Relaxed structures: Ni3In7 with Au on 1 of 6 Ni sites

The cell and atoms relaxed within their starting symmetry. The learned potential PET-MAD chose the sites of any additives.

The crystal (AuIn14Ni5), relaxed in r2SCAN:
{"group": "I4mm", "cell": {"a": 9.237, "c": 9.354}, "sites": [["Au", "2a", 0, 0, 0.6524], ["In", "4b", 0, 0.5, 0.2463], ["In", "8c", 0.1617, 0.1617, 0.1634], ["In", "8c", 0.1662, 0.1662, 0.8504], ["In", "8d", 0, 0.2562, 0.4852], ["Ni", "2a", 0, 0, 0.3548], ["Ni", "8d", 0, 0.3543, 0.001]]}
